Relaxed structures from a DFT study of Ge on Si's site at the 30° Shockley partial in Si (Fd-3m)

They can include metastable forms and reference structures, such as a clean host or a free molecule. Learned potentials proposed many of the starting structures, and made any amorphous part.

The defect in the dipole's cell (GeSi575, charge -2), relaxed in r2SCAN:
576
Lattice="20.5541 -18.8822 0.9265 19.5229 18.8822 -0.7957 0 0 15.3992" pbc="T T T"
Si 11.991 9.025 -0.318
Si 27.566 9.823 -0.265
Si 16.495 5.888 -0.158
Si 25.377 6.672 -0.182
Si 25.36 9.02 -0.188
Si 14.229 9.811 -0.208
Si 14.254 12.178 -0.185
Si 21.013 2.741 -0.055
Si 16.549 3.532 -0.089
Si 23.22 3.532 -0.081
Si 23.167 5.884 -0.134
Si 18.72 6.668 -0.131
Si 18.702 9.024 -0.145
Si 20.926 9.806 -0.14
Si 20.937 12.163 -0.109
Si 23.157 12.948 -0.133
Si 16.497 12.953 -0.12
Si 23.195 15.304 -0.063
Si 16.561 15.313 -0.042
Si 18.803 16.106 -0.016
Si 12.386 -0.415 0.149
Si 18.917 -0.4 0.083
Si 14.557 0.387 0.075
Si 21.12 0.387 0.059
Si 19.055 -2.752 0.188
Si 12.431 -2.781 0.275
Si 25.755 -2.743 0.257
Si 28.088 -6.661 0.405
Si 10.291 -6.035 0.44
Si 10.291 -3.727 0.443
Si 30.322 -3.441 0.447
Si 30.322 -5.834 0.504
Si 8.05 -6.727 0.558
Si 5.88 -2.776 0.675
Si 32.595 -2.712 0.825
Si 5.956 -0.395 0.854
Si 3.791 0.407 0.944
Si 39.552 -0.408 1.068
Si 37.361 0.398 1.12
Si 4.069 2.762 1.167
Si 6.338 3.527 1.249
Si 32.818 -0.371 1.278
Si 6.382 5.892 1.325
Si 33.112 3.61 1.432
Si 33.134 5.949 1.48
Si 8.631 6.648 1.52
Si 30.903 2.876 1.647
Si 28.697 6.717 1.605
Si 28.689 9.055 1.631
Si 10.876 9.841 1.578
Si 9.192 -0.625 1.724
Si 10.953 2.691 1.68
Si 13.134 5.877 1.678
Si 26.499 5.9 1.731
Si 15.353 9.031 1.73
Si 24.25 9.799 1.746
Si 24.342 2.747 1.843
Si 13.176 3.515 1.762
Si 26.54 3.548 1.781
Si 19.837 5.881 1.802
Si 15.364 6.669 1.752
Si 22.054 6.665 1.792
Si 22.034 9.017 1.781
Si 17.585 9.81 1.777
Si 24.254 12.148 1.774
Si 17.603 12.169 1.808
Si 19.834 12.953 1.826
Si 28.824 -0.375 1.934
Si 24.474 0.393 1.934
Si 17.676 2.742 1.857
Si 19.892 3.527 1.861
Si 19.888 15.31 1.901
Si 22.114 16.105 1.886
Si 15.602 -0.404 2.047
Si 22.27 -0.401 1.975
Si 11.253 0.366 2.046
Si 17.806 0.391 2.006
Si 17.966 -16.115 2.096
Si 20.192 -15.32 2.081
Si 20.183 -3.537 2.121
Si 15.734 -2.756 2.138
Si 22.398 -2.753 2.125
Si 20.244 -12.963 2.156
Si 15.824 -12.157 2.207
Si 22.475 -12.18 2.174
Si 15.827 -9.809 2.235
Si 22.493 -9.82 2.205
Si 18.044 -9.027 2.2
Si 18.023 -6.675 2.189
Si 24.713 -6.679 2.229
Si 20.24 -5.892 2.179
Si 13.536 -3.555 2.202
Si 26.901 -3.526 2.219
Si 24.725 -9.042 2.252
Si 13.577 -5.908 2.251
Si 26.943 -5.888 2.304
Si 9.175 -2.885 2.334
Si 29.124 -2.701 2.303
Si 30.886 0.616 2.257
Si 29.202 -9.852 2.403
Si 11.389 -9.065 2.351
Si 11.38 -6.726 2.376
Si 31.446 -6.659 2.461
Si 6.943 -5.958 2.502
Si 6.966 -3.619 2.55
Si 33.695 -5.903 2.656
Si 33.74 -3.537 2.732
Si 7.261 0.362 2.703
Si 36.009 -2.772 2.814
Si 2.719 -0.408 2.862
Si 0.528 0.398 2.913
Si 36.287 -0.417 3.037
Si 34.122 0.385 3.128
Si 7.484 2.703 3.157
Si 34.198 2.766 3.307
Si 32.027 6.718 3.424
Si 9.754 3.432 3.539
Si 29.787 3.717 3.539
Si 9.755 5.823 3.477
Si 29.786 6.025 3.541
Si 11.99 9.029 3.53
Si 11.989 6.649 3.577
Si 14.227 9.816 3.644
Si 27.581 9.809 3.584
Si 14.317 2.732 3.726
Si 27.646 2.772 3.706
Si 16.49 5.883 3.693
Si 23.176 5.884 3.714
Si 18.716 6.666 3.719
Si 25.387 6.677 3.665
Si 18.702 9.023 3.704
Si 25.366 9.026 3.661
Si 20.926 9.807 3.709
Si 14.248 12.186 3.669
Si 20.943 12.164 3.739
Si 23.166 12.95 3.715
Si 16.491 12.956 3.736
Si 27.691 0.405 3.831
Si 21.021 2.742 3.793
Si 16.542 3.525 3.763
Si 23.228 3.53 3.767
Si 16.545 15.315 3.815
Si 23.218 15.307 3.782
Si 18.786 16.106 3.839
Si 18.956 -0.397 3.922
Si 25.52 -0.398 3.906
Si 21.159 0.39 3.898
Si 21.279 -16.116 3.999
Si 16.884 -15.314 4.045
Si 23.522 -15.323 4.026
Si 19.062 -2.751 4.036
Si 14.447 0.384 3.955
Si 16.92 -12.958 4.114
Si 23.581 -12.964 4.102
Si 19.141 -12.173 4.09
Si 19.151 -9.817 4.121
Si 21.376 -9.035 4.127
Si 21.357 -6.679 4.112
Si 16.91 -5.894 4.115
Si 23.582 -5.899 4.139
Si 16.855 -3.542 4.062
Si 23.527 -3.542 4.07
Si 12.424 -2.777 4.133
Si 25.746 -2.744 4.108
Si 12.235 -0.432 4.054
Si 25.824 -12.19 4.167
Si 12.511 -9.833 4.247
Si 25.849 -9.822 4.19
Si 14.717 -9.03 4.17
Si 14.7 -6.681 4.164
Si 28.088 -9.039 4.302
Si 28.092 -6.66 4.253
Si 10.248 -5.915 4.297
Si 30.33 -5.84 4.35
Si 10.232 -3.554 4.307
Si 30.339 -3.452 4.284
Si 8.048 -6.727 4.409
Si 5.921 -2.795 4.518
Si 6.136 -0.432 4.642
Si 32.624 -2.732 4.654
Si 3.928 0.39 4.749
Si 30.929 0.611 4.713
Si 32.981 -0.401 5.024
Si 39.492 -0.407 4.958
Si 37.299 0.396 5.021
Si 4.088 2.754 5.007
Si 6.352 3.517 5.083
Si 6.391 5.886 5.166
Si 33.13 3.614 5.252
Si 33.141 5.951 5.325
Si 30.929 2.863 5.369
Si 8.636 6.646 5.365
Si 10.875 9.842 5.43
Si 10.925 2.676 5.546
Si 13.125 5.866 5.529
Si 28.694 6.721 5.504
Si 28.688 9.058 5.505
Si 13.161 3.499 5.615
Si 26.534 3.551 5.629
Si 19.839 5.882 5.649
Si 26.494 5.902 5.587
Si 15.358 6.661 5.602
Si 22.056 6.664 5.638
Si 15.351 9.025 5.578
Si 22.033 9.016 5.63
Si 17.585 9.805 5.625
Si 24.249 9.797 5.596
Si 24.249 12.145 5.628
Si 28.977 -0.356 5.684
Si 17.681 2.744 5.703
Si 24.337 2.747 5.701
Si 19.896 3.528 5.708
Si 17.607 12.165 5.654
Si 19.838 12.952 5.672
Si 19.896 15.309 5.741
Si 22.124 16.106 5.725
Si 17.829 0.392 5.827
Si 24.441 0.394 5.827
Si 20.184 -15.319 5.938
Si 15.635 -0.404 5.853
Si 22.246 -0.402 5.853
Si 17.955 -16.116 5.956
Si 20.24 -12.962 6.009
Si 22.471 -12.175 6.027
Si 18.021 -6.675 6.043
Si 20.238 -5.893 6.032
Si 20.179 -3.539 5.972
Si 15.739 -2.757 5.98
Si 22.394 -2.754 5.976
Si 11.1 0.347 5.996
Si 15.828 -12.155 6.053
Si 15.828 -9.807 6.085
Si 22.493 -9.816 6.055
Si 18.044 -9.027 6.051
Si 24.727 -9.035 6.103
Si 24.72 -6.672 6.078
Si 13.582 -5.91 6.093
Si 13.542 -3.558 6.05
Si 26.916 -3.511 6.063
Si 29.152 -2.687 6.129
Si 11.389 -9.068 6.176
Si 11.384 -6.731 6.177
Si 26.953 -5.878 6.15
Si 29.203 -9.854 6.251
Si 31.442 -6.658 6.316
Si 9.149 -2.874 6.313
Si 6.937 -5.961 6.356
Si 6.948 -3.624 6.43
Si 33.687 -5.896 6.516
Si 33.726 -3.527 6.6
Si 35.991 -2.764 6.675
Si 2.78 -0.407 6.659
Si 0.587 0.398 6.723
Si 7.097 0.391 6.657
Si 36.15 -0.4 6.932
Si 9.149 -0.621 6.968
Si 33.942 0.423 7.039
Si 7.454 2.721 7.027
Si 34.158 2.785 7.163
Si 9.748 5.828 7.33
Si 32.029 6.717 7.271
Si 9.739 3.441 7.395
Si 29.846 3.544 7.374
Si 29.829 5.905 7.384
Si 11.986 6.646 7.426
Si 11.992 9.024 7.377
Si 27.566 9.823 7.434
Si 27.652 2.771 7.546
Si 16.495 5.888 7.541
Si 25.377 6.672 7.517
Si 25.36 9.02 7.512
Si 14.229 9.811 7.491
Si 14.254 12.179 7.514
Si 27.839 0.427 7.621
Si 14.33 2.733 7.572
Si 21.013 2.741 7.645
Si 16.549 3.532 7.61
Si 23.22 3.532 7.619
Si 23.167 5.884 7.566
Si 18.72 6.668 7.569
Si 18.702 9.024 7.554
Si 20.926 9.806 7.56
Si 20.937 12.163 7.591
Si 23.157 12.948 7.567
Si 16.497 12.953 7.579
Si 23.195 15.304 7.636
Si 25.629 -0.394 7.724
Si 16.561 15.313 7.653
Si 18.803 16.106 7.68
Si 21.292 -16.116 7.842
Si 12.386 -0.415 7.849
Si 18.917 -0.4 7.782
Si 14.557 0.387 7.775
Si 21.12 0.387 7.759
Si 16.862 -15.317 7.899
Si 23.534 -15.326 7.866
Si 23.587 -12.966 7.945
Si 19.135 -12.175 7.942
Si 16.848 -3.54 7.914
Si 23.531 -3.536 7.916
Si 19.056 -2.752 7.887
Si 25.754 -2.744 7.95
Si 16.912 -12.96 7.966
Si 25.83 -12.196 8.012
Si 19.151 -9.818 7.971
Si 25.85 -9.827 8.037
Si 14.712 -9.034 8.02
Si 21.376 -9.034 7.977
Si 14.69 -6.685 8.017
Si 21.361 -6.677 7.961
Si 16.901 -5.894 7.967
Si 23.587 -5.894 7.988
Si 12.431 -2.781 7.975
Si 12.496 -9.818 8.097
Si 28.088 -6.661 8.103
Si 10.291 -6.035 8.14
Si 10.291 -3.727 8.143
Si 30.324 -3.443 8.133
Si 28.088 -9.041 8.15
Si 30.322 -5.835 8.204
Si 8.05 -6.727 8.258
Si 5.88 -2.776 8.375
Si 32.595 -2.713 8.525
Si 5.956 -0.395 8.553
Si 3.791 0.407 8.644
Si 39.551 -0.408 8.767
Si 37.361 0.398 8.818
Si 4.069 2.762 8.867
Si 6.338 3.527 8.949
Si 32.817 -0.372 8.978
Si 6.382 5.891 9.024
Si 33.112 3.61 9.13
Si 33.134 5.949 9.179
Si 8.631 6.647 9.219
Si 30.903 2.875 9.347
Si 28.698 6.716 9.305
Si 28.689 9.055 9.331
Si 10.878 9.835 9.275
Si 9.192 -0.625 9.424
Si 10.953 2.691 9.38
Si 13.134 5.877 9.377
Si 26.5 5.898 9.43
Si 15.353 9.031 9.429
Si 24.25 9.799 9.446
Si 24.343 2.746 9.543
Si 13.176 3.515 9.461
Si 26.541 3.546 9.479
Si 19.837 5.881 9.502
Si 15.364 6.669 9.452
Si 22.054 6.665 9.492
Si 22.034 9.017 9.481
Si 17.585 9.81 9.476
Si 24.254 12.148 9.474
Si 17.604 12.17 9.507
Si 19.834 12.953 9.525
Si 28.82 -0.367 9.628
Si 24.474 0.393 9.634
Si 17.676 2.742 9.557
Si 19.892 3.527 9.56
Si 19.887 15.31 9.6
Si 22.113 16.105 9.585
Si 15.602 -0.403 9.746
Si 22.27 -0.401 9.675
Si 11.253 0.366 9.746
Si 17.806 0.39 9.706
Si 17.966 -16.115 9.795
Si 20.192 -15.32 9.781
Si 20.184 -3.537 9.82
Si 15.734 -2.756 9.838
Si 22.4 -2.753 9.823
Si 20.244 -12.963 9.855
Si 15.824 -12.158 9.907
Si 22.475 -12.18 9.873
Si 15.827 -9.809 9.935
Si 22.492 -9.821 9.904
Si 18.044 -9.027 9.899
Si 18.023 -6.675 9.889
Si 24.713 -6.68 9.929
Si 20.241 -5.891 9.879
Si 13.536 -3.555 9.902
Si 26.892 -3.527 9.913
Si 24.725 -9.042 9.951
Si 13.577 -5.908 9.95
Si 26.944 -5.89 10.003
Si 9.175 -2.885 10.034
Si 29.104 -2.691 9.967
Si 30.885 0.614 9.958
Si 29.202 -9.854 10.102
Si 11.389 -9.065 10.05
Si 11.38 -6.726 10.076
Si 31.45 -6.668 10.157
Si 6.943 -5.958 10.202
Si 6.965 -3.619 10.25
Si 33.696 -5.903 10.357
Si 33.749 -3.537 10.428
Si 7.261 0.362 10.403
Si 36.016 -2.772 10.51
Si 2.719 -0.408 10.562
Si 0.527 0.398 10.613
Si 36.288 -0.417 10.736
Si 34.124 0.39 10.825
Si 7.484 2.703 10.857
Si 34.199 2.769 11.005
Si 32.027 6.717 11.123
Si 9.754 3.432 11.238
Si 29.787 3.716 11.239
Si 9.755 5.823 11.176
Si 29.786 6.025 11.241
Si 11.99 9.028 11.23
Si 11.99 6.648 11.276
Si 14.228 9.815 11.344
Si 27.581 9.809 11.284
Si 14.317 2.732 11.426
Si 27.646 2.772 11.406
Si 16.49 5.883 11.392
Si 23.176 5.884 11.414
Si 18.715 6.666 11.419
Si 25.387 6.675 11.364
Si 18.701 9.023 11.403
Si 25.366 9.025 11.36
Si 20.926 9.807 11.409
Si 14.249 12.184 11.369
Si 20.943 12.165 11.439
Si 23.166 12.95 11.414
Si 16.492 12.956 11.435
Si 27.691 0.406 11.532
Si 21.021 2.742 11.493
Si 16.541 3.525 11.462
Si 23.229 3.53 11.466
Si 16.546 15.315 11.514
Si 23.216 15.307 11.481
Si 18.787 16.106 11.538
Si 18.957 -0.397 11.621
Si 25.52 -0.397 11.606
Si 21.16 0.39 11.598
Si 21.278 -16.117 11.699
Si 16.885 -15.313 11.744
Si 23.521 -15.325 11.726
Si 19.063 -2.751 11.735
Si 14.447 0.384 11.655
Si 16.921 -12.957 11.814
Si 23.58 -12.966 11.801
Si 19.141 -12.173 11.79
Si 19.152 -9.816 11.821
Si 21.376 -9.035 11.826
Si 21.358 -6.678 11.812
Si 16.911 -5.894 11.815
Si 23.583 -5.898 11.839
Si 16.856 -3.542 11.762
Si 23.528 -3.542 11.77
Si 12.424 -2.777 11.832
Si 25.747 -2.743 11.808
Si 12.235 -0.432 11.754
Si 25.822 -12.193 11.867
Si 12.511 -9.833 11.947
Si 25.846 -9.826 11.889
Si 14.718 -9.03 11.869
Si 14.7 -6.682 11.864
Si 28.085 -9.046 12.001
Si 28.087 -6.669 11.953
Si 10.248 -5.915 11.997
Si 30.33 -5.878 12.05
Si 10.232 -3.554 12.007
Ge 30.343 -3.452 11.977
Si 8.048 -6.727 12.109
Si 5.92 -2.795 12.217
Si 6.136 -0.433 12.341
Si 32.662 -2.721 12.357
Si 3.928 0.389 12.448
Si 30.929 0.607 12.413
Si 32.989 -0.393 12.725
Si 39.492 -0.408 12.657
Si 37.299 0.396 12.721
Si 4.088 2.753 12.707
Si 6.352 3.516 12.782
Si 6.39 5.885 12.866
Si 33.131 3.614 12.952
Si 33.141 5.951 13.024
Si 30.93 2.861 13.069
Si 8.636 6.645 13.065
Si 10.876 9.836 13.132
Si 10.925 2.677 13.246
Si 13.125 5.867 13.23
Si 28.694 6.721 13.203
Si 28.688 9.058 13.205
Si 13.16 3.5 13.316
Si 26.534 3.55 13.331
Si 19.839 5.882 13.349
Si 26.495 5.901 13.287
Si 15.358 6.661 13.302
Si 22.056 6.664 13.338
Si 15.351 9.024 13.278
Si 22.033 9.016 13.329
Si 17.585 9.805 13.325
Si 24.249 9.797 13.295
Si 24.249 12.145 13.328
Si 28.975 -0.352 13.39
Si 17.681 2.744 13.403
Si 24.337 2.747 13.401
Si 19.896 3.528 13.407
Si 17.607 12.165 13.354
Si 19.838 12.952 13.372
Si 19.894 15.309 13.442
Si 22.123 16.106 13.425
Si 17.829 0.392 13.527
Si 24.442 0.394 13.528
Si 20.185 -15.319 13.638
Si 15.635 -0.404 13.552
Si 22.247 -0.402 13.553
Si 17.955 -16.116 13.655
Si 20.24 -12.962 13.708
Si 22.471 -12.176 13.726
Si 18.022 -6.675 13.742
Si 20.239 -5.892 13.731
Si 13.542 -3.559 13.75
Si 20.181 -3.538 13.673
Si 15.74 -2.757 13.68
Si 22.396 -2.754 13.677
Si 11.1 0.347 13.695
Si 15.828 -12.155 13.752
Si 15.828 -9.807 13.785
Si 22.493 -9.816 13.755
Si 18.045 -9.027 13.751
Si 24.727 -9.035 13.803
Si 24.72 -6.672 13.778
Si 13.582 -5.911 13.793
Si 26.912 -3.51 13.768
Si 11.389 -9.068 13.875
Si 11.384 -6.731 13.877
Si 26.953 -5.878 13.851
Si 29.137 -2.675 13.857
Si 29.202 -9.855 13.951
Si 31.444 -6.665 14.02
Si 9.148 -2.873 14.012
Si 6.937 -5.961 14.056
Si 6.947 -3.624 14.129
Si 33.688 -5.898 14.215
Si 33.735 -3.529 14.304
Si 35.997 -2.764 14.378
Si 2.78 -0.407 14.359
Si 0.586 0.397 14.423
Si 7.097 0.391 14.357
Si 36.152 -0.399 14.633
Si 9.149 -0.621 14.667
Si 33.946 0.427 14.741
Si 7.454 2.721 14.727
Si 34.16 2.788 14.864
Si 9.748 5.828 15.031
Si 32.029 6.717 14.971
Si 9.739 3.441 15.095
Si 29.846 3.544 15.074
Si 29.83 5.906 15.083
Si 11.986 6.647 15.128
Si 27.84 0.427 15.329
Si 14.33 2.733 15.272
Si 27.652 2.772 15.25
Si 25.629 -0.394 15.426
Si 21.292 -16.116 15.542
Si 16.864 -15.316 15.599
Si 23.533 -15.326 15.566
Si 23.587 -12.966 15.645
Si 19.136 -12.174 15.642
Si 16.848 -3.54 15.613
Si 23.532 -3.536 15.619
Si 16.912 -12.959 15.666
Si 25.83 -12.196 15.711
Si 19.152 -9.817 15.671
Si 25.85 -9.826 15.736
Si 14.712 -9.034 15.72
Si 21.376 -9.034 15.677
Si 14.69 -6.685 15.716
Si 21.362 -6.676 15.661
Si 16.901 -5.894 15.666
Si 23.588 -5.894 15.688
Si 12.496 -9.819 15.797
Si 28.088 -9.041 15.85
